Relaxed structures from a DFT study of Al in place of Ga at the 180° domain wall on (21-30) in wurtzite GaN

They can include metastable forms and reference structures, such as a clean host or a free molecule. Learned potentials proposed many of the starting structures, and made any amorphous part.

The defect with the wall at one place (AlGa107N108), relaxed in r2SCAN+rVV10:
216
Lattice="10.3488 0 0 0 8.4054 0 -0.0001 2.9988 28.1843" pbc="T T T"
N 2.779 0.243 0.389
N 7.954 0.242 0.388
Ga 4.755 0.26 0.396
Ga 9.93 0.26 0.395
N 0.191 2.031 0.741
Ga 2.167 2.013 0.743
N 5.366 2.031 0.742
Ga 7.342 2.012 0.743
N 2.774 5.656 1.44
N 7.949 5.655 1.439
Ga 4.754 5.661 1.451
Ga 9.929 5.661 1.45
Ga 2.146 7.442 1.747
Ga 7.321 7.442 1.747
N 0.206 7.452 1.759
N 5.381 7.452 1.76
Ga 4.732 2.648 2.449
Ga 9.906 2.648 2.449
N 2.789 2.65 2.455
N 7.964 2.649 2.455
N 0.203 4.442 2.803
Ga 2.146 4.447 2.793
N 5.377 4.442 2.803
Ga 7.321 4.447 2.793
N 2.784 8.051 3.489
Ga 4.732 8.054 3.496
N 7.958 8.05 3.489
Ga 9.906 8.054 3.496
N 0.197 1.448 3.841
Ga 2.146 1.444 3.841
N 5.372 1.448 3.841
Ga 7.321 1.443 3.841
N 2.785 5.045 4.532
Ga 4.732 5.046 4.537
N 7.959 5.045 4.531
Ga 9.907 5.046 4.537
N 0.198 6.848 4.877
Ga 2.148 6.848 4.875
N 5.372 6.848 4.877
Ga 7.323 6.848 4.875
N 2.785 2.045 5.575
Ga 4.735 2.045 5.577
N 7.959 2.045 5.575
Ga 9.91 2.045 5.577
N 0.197 3.848 5.92
Ga 2.145 3.847 5.915
N 5.372 3.848 5.92
Ga 7.32 3.847 5.915
N 2.785 7.445 6.611
Ga 4.733 7.449 6.611
N 7.959 7.445 6.611
Ga 9.908 7.449 6.611
N 0.197 0.843 6.963
Ga 2.144 0.839 6.955
N 5.371 0.843 6.963
Ga 7.319 0.839 6.955
N 2.79 4.451 7.649
N 7.964 4.451 7.649
Ga 4.733 4.446 7.658
Ga 9.908 4.446 7.659
N 0.202 6.244 7.997
Ga 2.144 6.245 8.002
N 5.376 6.244 7.996
Ga 7.319 6.245 8.002
N 2.793 1.442 8.692
N 7.968 1.442 8.691
Ga 4.733 1.451 8.704
Ga 9.907 1.451 8.704
N 0.186 3.238 9.013
Ga 2.167 3.232 9.001
N 5.361 3.237 9.012
Ga 7.341 3.232 9.001
N 2.778 6.862 9.71
Ga 4.755 6.881 9.708
N 7.953 6.862 9.71
Ga 9.93 6.88 9.71
Ga 2.167 8.634 10.055
Ga 7.342 8.633 10.055
N 0.192 8.651 10.063
N 5.367 8.65 10.062
N 2.233 3.844 10.845
N 7.407 3.843 10.845
Ga 0.258 3.861 10.854
Ga 5.432 3.86 10.853
Ga 2.844 5.614 11.199
N 4.821 5.632 11.197
Ga 8.019 5.613 11.199
N 9.996 5.632 11.2
Ga 0.258 9.261 11.908
N 2.238 9.256 11.896
Ga 5.433 9.261 11.907
N 7.413 9.256 11.896
Ga 2.866 2.638 12.204
N 4.806 2.647 12.215
Ga 8.041 2.637 12.203
N 9.981 2.647 12.217
Ga 0.281 6.25 12.909
Ga 5.455 6.25 12.905
N 2.223 6.251 12.911
N 7.398 6.251 12.911
Ga 2.865 8.048 13.25
N 4.809 8.043 13.259
Ga 8.04 8.048 13.25
N 9.984 8.044 13.262
N 2.228 3.246 13.944
N 7.402 3.246 13.944
Ga 0.281 3.25 13.954
Ga 5.455 3.25 13.951
Ga 2.866 5.044 14.297
N 4.815 5.048 14.295
Ga 8.04 5.044 14.296
N 9.989 5.048 14.302
Ga 0.28 8.649 14.996
N 2.228 8.647 14.988
Ga 5.454 8.648 14.992
N 7.402 8.647 14.988
Ga 2.864 2.045 15.331
N 4.815 2.044 15.332
Ga 8.038 2.045 15.331
N 9.989 2.048 15.337
Ga 0.277 5.643 16.038
N 2.226 5.646 16.027
Ga 5.452 5.644 16.029
N 7.403 5.644 16.03
Ga 2.865 7.447 16.373
N 4.815 7.446 16.374
Ga 8.039 7.447 16.373
N 9.987 7.446 16.375
Ga 0.276 2.648 17.073
N 2.226 2.643 17.066
Ga 5.452 2.646 17.067
N 7.404 2.647 17.066
Ga 2.855 4.447 17.419
N 4.806 4.445 17.415
Ga 8.049 4.446 17.416
N 10.005 4.457 17.456
Ga 0.277 8.039 18.111
N 2.226 8.047 18.106
Ga 5.452 8.045 18.109
N 7.403 8.045 18.109
Ga 2.865 9.847 18.451
N 4.816 9.848 18.451
Ga 8.039 9.847 18.451
N 9.988 9.841 18.453
Al 0.273 5.045 19.144
N 2.173 5.045 19.144
Ga 5.451 5.045 19.144
N 7.397 5.046 19.144
Ga 2.855 6.838 19.489
N 4.806 6.843 19.491
Ga 8.049 6.842 19.49
N 10.004 6.801 19.483
N 2.227 10.449 20.183
Ga 0.277 10.457 20.181
Ga 5.451 10.452 20.184
N 7.403 10.453 20.184
Ga 2.855 3.85 20.522
N 4.806 3.846 20.527
Ga 8.049 3.847 20.525
N 10.005 3.873 20.494
Ga 0.276 7.443 21.215
N 2.226 7.447 21.223
Ga 5.452 7.446 21.221
N 7.404 7.446 21.219
Ga 2.865 9.248 21.568
N 4.816 9.248 21.569
Ga 8.039 9.248 21.568
N 9.989 9.248 21.563
Ga 0.276 4.447 22.251
N 2.226 4.446 22.26
Ga 5.451 4.444 22.259
N 7.403 4.445 22.257
Ga 2.865 6.246 22.608
N 4.815 6.245 22.608
Ga 8.039 6.246 22.608
N 9.988 6.247 22.607
Ga 0.277 9.847 23.301
N 2.227 9.848 23.303
Ga 5.451 9.848 23.305
N 7.402 9.848 23.303
Ga 2.867 3.245 23.641
N 4.815 3.246 23.646
Ga 8.041 3.244 23.641
N 9.99 3.246 23.639
Ga 0.279 6.848 24.338
N 2.227 6.844 24.342
Ga 5.453 6.848 24.34
N 7.401 6.843 24.341
Ga 2.868 8.643 24.684
N 4.815 8.646 24.691
Ga 8.042 8.642 24.684
N 9.99 8.647 24.689
Ga 0.278 3.844 25.38
N 2.222 3.849 25.375
Ga 5.453 3.844 25.385
N 7.397 3.849 25.375
Ga 2.868 5.642 25.731
N 4.81 5.641 25.726
Ga 8.042 5.642 25.731
N 9.985 5.641 25.724
N 2.219 9.245 26.42
N 7.393 9.245 26.42
Ga 0.279 9.255 26.431
Ga 5.453 9.255 26.432
Ga 2.845 11.036 26.728
N 4.825 11.041 26.74
Ga 8.02 11.036 26.727
N 10 11.042 26.737
Ga 0.257 6.278 27.436
N 2.234 6.26 27.439
Ga 5.432 6.278 27.437
N 7.408 6.26 27.439
Ga 2.844 8.032 27.783
N 4.82 8.049 27.791
Ga 8.019 8.032 27.782
N 9.995 8.049 27.789

The defect with the wall at one place (AlGa107N108), relaxed in r2SCAN+rVV10:
216
Lattice="10.3488 0 0 0 8.4054 0 -0.0001 2.9988 28.1843" pbc="T T T"
N 2.781 0.242 0.395
N 7.955 0.243 0.395
Ga 4.756 0.26 0.402
Ga 9.931 0.26 0.404
N 0.193 2.032 0.75
Ga 2.169 2.012 0.749
N 5.367 2.031 0.746
Ga 7.344 2.013 0.749
N 2.775 5.655 1.445
N 7.95 5.656 1.445
Ga 4.755 5.661 1.456
Ga 9.93 5.661 1.458
Ga 2.147 7.442 1.753
Ga 7.322 7.442 1.753
N 0.207 7.452 1.767
N 5.382 7.451 1.764
N 2.79 2.65 2.46
Ga 4.733 2.649 2.454
N 7.965 2.65 2.46
Ga 9.908 2.649 2.458
N 0.204 4.443 2.811
Ga 2.148 4.447 2.8
N 5.379 4.442 2.808
Ga 7.323 4.447 2.799
N 2.786 8.05 3.493
Ga 4.733 8.054 3.5
N 7.96 8.051 3.494
Ga 9.907 8.055 3.503
Ga 2.148 1.443 3.846
N 5.373 1.448 3.844
Ga 7.322 1.444 3.846
N 0.199 1.447 3.851
N 2.786 5.046 4.538
Ga 4.734 5.047 4.542
N 7.96 5.047 4.537
Ga 9.908 5.049 4.545
Ga 2.15 6.849 4.88
N 5.373 6.849 4.881
Ga 7.324 6.849 4.88
N 0.199 6.852 4.887
N 2.784 2.043 5.579
Ga 4.736 2.043 5.579
N 7.962 2.046 5.576
Ga 9.911 2.042 5.587
N 0.201 3.845 5.924
Ga 2.149 3.846 5.923
N 5.373 3.845 5.924
Ga 7.323 3.847 5.922
N 7.962 7.448 6.615
N 2.784 7.451 6.615
Ga 4.736 7.451 6.616
Ga 9.911 7.453 6.623
Ga 2.139 0.845 6.965
N 5.382 0.845 6.964
Ga 7.333 0.846 6.968
N 0.183 0.857 7.005
N 2.785 4.444 7.658
Ga 4.736 4.444 7.658
N 7.962 4.446 7.655
Ga 9.911 4.438 7.66
N 0.2 6.24 8.002
Ga 2.15 6.246 8.001
N 5.372 6.247 8.001
Ga 7.323 6.246 8
N 2.791 1.445 8.693
Ga 4.737 1.445 8.693
N 8.015 1.445 8.693
Al 9.915 1.444 8.694
N 0.183 3.2 9.032
Ga 2.139 3.241 9.039
N 5.382 3.242 9.04
Ga 7.333 3.238 9.039
N 7.961 6.848 9.733
N 2.785 6.852 9.733
Ga 4.737 6.851 9.733
Ga 9.911 6.856 9.73
N 0.183 8.678 10.043
Ga 2.139 8.652 10.074
N 5.382 8.651 10.076
Ga 7.333 8.654 10.072
N 2.784 3.846 10.769
Ga 4.736 3.845 10.77
N 7.962 3.847 10.773
Ga 9.912 3.842 10.764
N 0.199 5.648 11.112
Ga 2.149 5.648 11.117
N 5.372 5.647 11.119
Ga 7.323 5.647 11.117
N 2.785 9.249 11.806
Ga 4.737 9.249 11.808
N 7.962 9.25 11.81
Ga 9.912 9.251 11.8
N 0.2 2.646 12.156
Ga 2.149 2.645 12.157
N 5.373 2.645 12.158
Ga 7.323 2.646 12.158
N 2.786 6.247 12.852
Ga 4.737 6.247 12.854
N 7.961 6.247 12.852
Ga 9.911 6.246 12.85
Ga 2.147 8.049 13.19
Ga 7.321 8.049 13.191
N 0.198 8.051 13.188
N 5.373 8.05 13.196
N 2.787 3.243 13.89
Ga 4.735 3.247 13.89
N 7.961 3.243 13.891
Ga 9.909 3.247 13.888
N 0.198 5.046 14.238
Ga 2.146 5.042 14.233
N 5.373 5.045 14.241
Ga 7.32 5.042 14.234
Ga 4.735 8.649 14.934
Ga 9.91 8.649 14.93
N 2.791 8.654 14.924
N 7.966 8.654 14.925
N 0.203 2.04 15.273
Ga 2.146 2.042 15.28
N 5.378 2.04 15.275
Ga 7.32 2.042 15.281
N 2.795 5.644 15.969
N 7.97 5.645 15.97
Ga 4.735 5.654 15.982
Ga 9.909 5.654 15.98
N 0.188 7.441 16.286
Ga 2.168 7.435 16.277
N 5.363 7.441 16.289
Ga 7.343 7.436 16.278
N 2.78 2.659 16.988
Ga 4.756 2.678 16.987
N 7.954 2.659 16.988
Ga 9.931 2.678 16.985
N 0.193 4.448 17.339
Ga 2.169 4.431 17.332
N 5.368 4.448 17.34
Ga 7.344 4.431 17.332
N 2.234 8.046 18.122
N 7.409 8.046 18.122
Ga 0.258 8.063 18.128
Ga 5.433 8.063 18.13
Ga 2.846 9.816 18.477
N 4.822 9.834 18.475
Ga 8.021 9.816 18.477
N 9.997 9.835 18.475
Ga 0.259 5.059 19.184
N 2.239 5.054 19.173
Ga 5.434 5.059 19.185
N 7.414 5.054 19.173
Ga 2.868 6.84 19.481
N 4.807 6.85 19.494
Ga 8.042 6.84 19.481
N 9.982 6.85 19.493
Ga 0.282 10.452 20.183
N 2.225 10.453 20.189
Ga 5.456 10.452 20.183
N 7.399 10.453 20.189
Ga 2.867 3.845 20.527
N 4.811 3.84 20.537
Ga 8.042 3.845 20.527
N 9.985 3.84 20.536
N 2.229 7.449 21.222
N 7.404 7.449 21.223
Ga 0.282 7.452 21.229
Ga 5.456 7.452 21.23
Ga 2.867 9.247 21.575
Ga 8.042 9.247 21.575
N 4.816 9.251 21.575
N 9.991 9.251 21.575
Ga 0.281 4.444 22.27
N 2.229 4.444 22.265
Ga 5.456 4.444 22.271
N 7.404 4.444 22.265
Ga 2.865 6.246 22.608
N 4.816 6.246 22.61
Ga 8.04 6.246 22.609
N 9.991 6.246 22.61
Ga 0.278 9.848 23.311
N 2.229 9.849 23.308
Ga 5.453 9.848 23.311
N 7.403 9.849 23.309
Ga 2.869 3.245 23.648
Ga 8.043 3.245 23.649
N 4.816 3.246 23.654
N 9.991 3.246 23.654
Ga 0.28 6.848 24.345
N 2.229 6.843 24.345
Ga 5.455 6.848 24.344
N 7.404 6.843 24.345
Ga 2.869 8.642 24.689
N 4.817 8.646 24.696
Ga 8.044 8.642 24.689
N 9.991 8.646 24.697
Ga 0.28 3.844 25.393
N 2.224 3.849 25.382
Ga 5.455 3.844 25.392
N 7.398 3.849 25.383
Ga 2.869 5.643 25.736
N 4.812 5.642 25.73
Ga 8.044 5.643 25.736
N 9.986 5.642 25.731
N 2.22 9.245 26.425
N 7.395 9.245 26.425
Ga 0.281 9.254 26.438
Ga 5.455 9.254 26.438
Ga 2.847 11.036 26.734
N 4.827 11.041 26.746
Ga 8.021 11.036 26.735
N 10.002 11.041 26.747
Ga 0.259 6.279 27.444
N 2.235 6.26 27.444
Ga 5.434 6.279 27.442
N 7.41 6.26 27.444
Ga 2.846 8.031 27.788
N 4.821 8.049 27.796
Ga 8.021 8.032 27.788
N 9.996 8.049 27.797

The defect with the wall at one place (AlGa107N108), relaxed in r2SCAN+rVV10:
216
Lattice="10.3488 0 0 0 8.4054 0 -0.0001 2.9988 28.1843" pbc="T T T"
N 2.779 0.242 0.39
N 7.954 0.242 0.39
Ga 4.755 0.259 0.397
Ga 9.93 0.259 0.398
N 0.191 2.031 0.743
Ga 2.168 2.012 0.744
N 5.366 2.031 0.742
Ga 7.342 2.012 0.744
N 2.774 5.655 1.44
N 7.949 5.655 1.44
Ga 4.754 5.661 1.452
Ga 9.929 5.66 1.452
Ga 2.146 7.442 1.748
Ga 7.32 7.442 1.748
N 0.206 7.451 1.761
N 5.381 7.451 1.761
N 2.789 2.649 2.456
Ga 4.732 2.648 2.45
N 7.964 2.649 2.456
Ga 9.906 2.648 2.451
N 0.202 4.442 2.805
Ga 2.146 4.447 2.794
N 5.377 4.442 2.804
Ga 7.321 4.447 2.794
N 2.784 8.05 3.49
Ga 4.732 8.054 3.497
N 7.958 8.05 3.49
Ga 9.906 8.054 3.497
N 0.197 1.448 3.842
Ga 2.146 1.444 3.842
N 5.372 1.448 3.842
Ga 7.321 1.443 3.842
N 2.784 5.045 4.533
Ga 4.732 5.046 4.538
N 7.959 5.045 4.532
Ga 9.907 5.046 4.539
N 0.197 6.848 4.878
Ga 2.148 6.848 4.876
N 5.372 6.848 4.877
Ga 7.322 6.848 4.875
N 2.784 2.045 5.576
Ga 4.735 2.045 5.577
N 7.959 2.045 5.575
Ga 9.91 2.045 5.579
N 0.197 3.848 5.924
Ga 2.145 3.847 5.916
N 5.371 3.848 5.921
Ga 7.319 3.847 5.916
N 2.784 7.445 6.611
Ga 4.733 7.449 6.611
N 7.959 7.445 6.611
Ga 9.908 7.449 6.612
N 0.197 0.843 6.965
Ga 2.144 0.839 6.956
N 5.371 0.843 6.963
Ga 7.318 0.838 6.955
N 7.964 4.451 7.65
Ga 4.733 4.446 7.66
Ga 9.908 4.447 7.663
N 2.789 4.451 7.651
N 0.202 6.245 7.999
Ga 2.144 6.245 8.003
N 5.376 6.244 7.997
Ga 7.319 6.245 8.002
N 2.792 1.442 8.693
N 7.967 1.441 8.691
Ga 4.732 1.451 8.705
Ga 9.907 1.451 8.705
N 0.184 3.237 9.02
Ga 2.165 3.232 9.003
N 5.362 3.237 9.013
Ga 7.341 3.231 9.001
N 2.778 6.864 9.71
Ga 4.755 6.882 9.708
N 7.952 6.862 9.71
Ga 9.93 6.882 9.711
Ga 2.166 8.635 10.057
Ga 7.343 8.634 10.054
N 0.189 8.654 10.068
N 5.367 8.651 10.063
N 2.233 3.843 10.846
N 7.41 3.839 10.847
Ga 0.258 3.856 10.863
Ga 5.432 3.858 10.854
Ga 2.845 5.613 11.197
N 4.823 5.631 11.195
Ga 8.019 5.612 11.197
N 9.995 5.63 11.196
Ga 0.258 9.265 11.914
N 2.238 9.256 11.896
Ga 5.433 9.264 11.907
N 7.416 9.259 11.895
Ga 2.857 2.639 12.211
N 4.799 2.647 12.217
Ga 8.051 2.637 12.206
N 9.998 2.659 12.258
Ga 0.28 6.24 12.906
Ga 5.455 6.247 12.904
N 7.399 6.248 12.91
N 2.223 6.25 12.908
Ga 2.867 8.045 13.248
Ga 8.04 8.046 13.247
N 4.812 8.041 13.257
N 9.984 8.035 13.258
Al 0.276 3.248 13.948
N 2.175 3.246 13.943
Ga 5.455 3.249 13.948
N 7.399 3.246 13.941
Ga 2.856 5.036 14.291
N 4.807 5.045 14.29
Ga 8.051 5.04 14.291
N 10.006 5.003 14.282
N 2.228 8.647 14.984
Ga 0.28 8.656 14.986
Ga 5.455 8.651 14.989
N 7.405 8.65 14.984
Ga 2.855 2.049 15.321
N 4.807 2.046 15.326
Ga 8.049 2.047 15.323
N 10.006 2.072 15.294
Ga 0.278 5.642 16.015
N 2.227 5.647 16.023
Ga 5.453 5.645 16.02
N 7.405 5.646 16.019
Ga 2.866 7.448 16.368
N 4.817 7.447 16.37
Ga 8.04 7.448 16.368
N 9.99 7.447 16.363
Ga 0.278 2.646 17.051
N 2.228 2.645 17.061
Ga 5.453 2.644 17.059
N 7.405 2.643 17.057
Ga 2.866 4.445 17.408
N 4.816 4.445 17.408
Ga 8.04 4.445 17.408
N 9.989 4.447 17.407
Ga 0.28 8.046 18.099
N 2.228 8.047 18.102
Ga 5.454 8.047 18.103
N 7.403 8.047 18.102
Ga 2.866 9.849 18.446
N 4.816 9.849 18.447
Ga 8.04 9.848 18.446
N 9.99 9.849 18.439
Ga 0.279 5.045 19.14
N 2.228 5.046 19.141
Ga 5.453 5.045 19.141
N 7.402 5.045 19.141
Ga 2.866 6.847 19.488
N 4.815 6.846 19.489
Ga 8.041 6.846 19.488
N 9.99 6.847 19.487
Ga 0.279 10.448 20.177
N 2.228 10.448 20.18
Ga 5.453 10.448 20.181
N 7.403 10.448 20.18
Ga 2.866 3.844 20.527
N 4.815 3.844 20.527
Ga 8.041 3.844 20.526
N 9.99 3.844 20.526
Ga 0.279 7.447 21.221
N 2.228 7.447 21.222
Ga 5.453 7.447 21.222
N 7.403 7.447 21.222
Ga 2.866 9.248 21.568
N 4.815 9.248 21.569
Ga 8.041 9.248 21.568
N 9.99 9.249 21.566
Ga 0.279 4.444 22.26
N 2.228 4.444 22.26
Ga 5.453 4.444 22.261
N 7.402 4.444 22.26
Ga 2.866 6.245 22.608
N 4.815 6.245 22.608
Ga 8.04 6.245 22.608
N 9.99 6.245 22.607
Ga 0.277 9.848 23.303
N 2.228 9.848 23.303
Ga 5.452 9.848 23.305
N 7.402 9.848 23.303
Ga 2.868 3.244 23.643
N 4.816 3.245 23.648
Ga 8.042 3.244 23.643
N 9.99 3.245 23.647
Ga 0.279 6.847 24.34
N 2.228 6.843 24.341
Ga 5.454 6.847 24.341
N 7.402 6.843 24.341
Ga 2.868 8.642 24.684
N 4.816 8.646 24.692
Ga 8.043 8.642 24.684
N 9.99 8.646 24.691
Ga 0.279 3.844 25.386
N 2.223 3.849 25.377
Ga 5.453 3.844 25.386
N 7.397 3.849 25.377
Ga 2.868 5.642 25.732
N 4.811 5.641 25.726
Ga 8.043 5.642 25.732
N 9.985 5.641 25.726
N 2.219 9.245 26.421
N 7.394 9.245 26.42
Ga 0.279 9.254 26.432
Ga 5.454 9.254 26.433
Ga 2.846 11.036 26.729
N 4.826 11.041 26.741
Ga 8.02 11.036 26.729
N 10 11.041 26.741
Ga 0.258 6.279 27.438
N 2.234 6.26 27.44
Ga 5.432 6.279 27.438
N 7.409 6.26 27.44
Ga 2.845 8.032 27.784
N 4.82 8.049 27.791
Ga 8.019 8.032 27.784
N 9.995 8.049 27.791

The defect with the wall at one place (AlGa107N108), relaxed in r2SCAN+rVV10:
216
Lattice="10.3488 0 0 0 8.4054 0 -0.0001 2.9988 28.1843" pbc="T T T"
N 2.78 0.242 0.39
N 7.954 0.242 0.39
Ga 4.755 0.259 0.398
Ga 9.93 0.259 0.398
N 0.192 2.031 0.741
Ga 2.168 2.012 0.743
N 5.366 2.031 0.741
Ga 7.343 2.012 0.743
N 2.775 5.655 1.44
N 7.949 5.655 1.44
Ga 4.755 5.66 1.452
Ga 9.929 5.66 1.452
Ga 2.146 7.442 1.748
Ga 7.321 7.442 1.748
N 0.207 7.451 1.761
N 5.382 7.451 1.76
Ga 4.732 2.649 2.449
Ga 9.907 2.649 2.449
N 2.79 2.65 2.454
N 7.964 2.65 2.454
N 0.203 4.442 2.805
Ga 2.147 4.447 2.795
N 5.378 4.442 2.804
Ga 7.322 4.447 2.795
N 7.959 8.05 3.49
N 2.785 8.05 3.49
Ga 4.732 8.054 3.497
Ga 9.907 8.054 3.497
N 0.198 1.448 3.839
Ga 2.147 1.443 3.839
N 5.373 1.448 3.839
Ga 7.321 1.444 3.839
N 2.785 5.045 4.534
Ga 4.733 5.047 4.538
N 7.96 5.045 4.534
Ga 9.908 5.046 4.539
N 0.198 6.848 4.879
Ga 2.149 6.848 4.876
N 5.373 6.848 4.879
Ga 7.324 6.848 4.876
N 2.785 2.046 5.571
Ga 4.735 2.044 5.573
N 7.96 2.045 5.572
Ga 9.909 2.045 5.574
N 0.198 3.846 5.924
Ga 2.148 3.846 5.92
N 5.373 3.845 5.922
Ga 7.322 3.846 5.921
N 2.785 7.447 6.614
Ga 4.736 7.447 6.616
N 7.96 7.447 6.614
Ga 9.911 7.448 6.617
N 0.198 0.845 6.96
Ga 2.146 0.844 6.954
N 5.372 0.845 6.959
Ga 7.32 0.844 6.954
N 2.786 4.443 7.654
Ga 4.735 4.447 7.654
N 7.96 4.442 7.656
Ga 9.909 4.447 7.658
N 0.198 6.247 8.004
Ga 2.145 6.243 7.996
N 5.372 6.246 8.003
Ga 7.319 6.242 7.996
N 2.79 1.449 8.688
Ga 4.734 1.443 8.698
N 7.965 1.448 8.688
Ga 9.908 1.444 8.698
N 0.202 3.24 9.044
Ga 2.145 3.242 9.044
N 5.377 3.24 9.04
Ga 7.321 3.241 9.046
N 2.794 6.847 9.732
N 7.968 6.844 9.733
Ga 4.734 6.854 9.744
Ga 9.907 6.855 9.746
Ga 2.165 8.637 10.042
Ga 7.342 8.635 10.04
N 0.184 8.644 10.056
N 5.362 8.64 10.053
N 2.776 3.861 10.752
Ga 4.752 3.877 10.751
N 7.959 3.856 10.755
Ga 9.935 3.873 10.76
N 0.192 5.648 11.102
Ga 2.167 5.634 11.094
N 5.368 5.646 11.101
Ga 7.344 5.628 11.095
N 2.231 9.247 11.885
N 7.41 9.249 11.885
Ga 0.255 9.269 11.899
Ga 5.431 9.265 11.892
Ga 2.833 2.615 12.244
N 4.812 2.628 12.24
Ga 8.026 2.61 12.243
N 10.011 2.643 12.275
Ga 0.258 6.251 12.949
N 2.238 6.255 12.934
Ga 5.432 6.256 12.946
N 7.415 6.251 12.936
Ga 2.867 8.04 13.242
Ga 8.04 8.039 13.242
N 4.807 8.048 13.253
N 9.978 8.043 13.254
Al 0.276 3.246 13.94
N 2.17 3.249 13.948
Ga 5.453 3.248 13.942
N 7.393 3.249 13.948
Ga 2.856 5.038 14.286
N 4.801 5.037 14.295
Ga 8.051 5.041 14.286
N 10.001 4.996 14.286
Ga 0.28 8.661 14.984
N 2.227 8.65 14.981
Ga 5.455 8.656 14.988
N 7.404 8.654 14.982
Ga 2.857 2.048 15.326
N 4.808 2.048 15.329
Ga 8.048 2.045 15.329
N 10.004 2.075 15.295
Ga 0.279 5.642 16.02
N 2.227 5.646 16.024
Ga 5.454 5.645 16.025
N 7.404 5.644 16.02
Ga 2.865 7.448 16.364
N 4.816 7.447 16.367
Ga 8.038 7.448 16.365
N 9.989 7.448 16.36
Ga 0.277 2.647 17.052
N 2.227 2.646 17.063
Ga 5.453 2.644 17.061
N 7.404 2.644 17.06
Ga 2.865 4.446 17.409
N 4.816 4.445 17.41
Ga 8.039 4.447 17.409
N 9.988 4.447 17.409
Ga 0.279 8.046 18.098
N 2.228 8.047 18.1
Ga 5.452 8.047 18.102
N 7.402 8.047 18.1
Ga 2.865 9.849 18.447
N 4.815 9.849 18.448
Ga 8.04 9.848 18.447
N 9.99 9.849 18.44
Ga 0.279 5.046 19.141
N 2.228 5.046 19.143
Ga 5.453 5.046 19.143
N 7.402 5.046 19.143
Ga 2.865 6.847 19.488
N 4.815 6.847 19.489
Ga 8.04 6.847 19.488
N 9.99 6.848 19.486
Ga 0.278 10.448 20.177
N 2.228 10.448 20.181
Ga 5.453 10.448 20.182
N 7.403 10.448 20.181
Ga 2.865 3.844 20.527
N 4.815 3.844 20.529
Ga 8.041 3.844 20.527
N 9.99 3.844 20.526
Ga 0.279 7.447 21.22
N 2.228 7.447 21.221
Ga 5.453 7.447 21.222
N 7.402 7.447 21.221
Ga 2.865 9.248 21.569
N 4.815 9.248 21.57
Ga 8.04 9.248 21.568
N 9.99 9.249 21.567
Ga 0.279 4.444 22.261
N 2.228 4.444 22.261
Ga 5.453 4.444 22.262
N 7.402 4.444 22.26
Ga 2.866 6.246 22.607
N 4.815 6.245 22.608
Ga 8.04 6.246 22.608
N 9.99 6.246 22.607
Ga 0.277 9.848 23.304
N 2.228 9.848 23.304
Ga 5.452 9.848 23.305
N 7.402 9.848 23.303
Ga 2.868 3.244 23.644
N 4.815 3.245 23.648
Ga 8.042 3.244 23.644
N 9.99 3.245 23.647
Ga 0.279 6.847 24.339
N 2.228 6.843 24.341
Ga 5.454 6.847 24.34
N 7.402 6.843 24.341
Ga 2.868 8.642 24.685
N 4.816 8.646 24.692
Ga 8.043 8.642 24.684
N 9.99 8.646 24.691
Ga 0.279 3.844 25.386
N 2.223 3.849 25.377
Ga 5.454 3.844 25.387
N 7.397 3.849 25.377
Ga 2.868 5.642 25.732
N 4.811 5.641 25.726
Ga 8.043 5.642 25.731
N 9.985 5.641 25.725
N 2.219 9.245 26.421
N 7.394 9.245 26.42
Ga 0.28 9.254 26.432
Ga 5.454 9.255 26.433
Ga 2.846 11.036 26.73
N 4.826 11.041 26.741
Ga 8.021 11.036 26.729
N 10.001 11.041 26.74
Ga 0.258 6.279 27.437
N 2.234 6.26 27.439
Ga 5.432 6.279 27.437
N 7.409 6.26 27.439
Ga 2.845 8.031 27.784
N 4.821 8.049 27.791
Ga 8.02 8.031 27.784
N 9.995 8.048 27.791
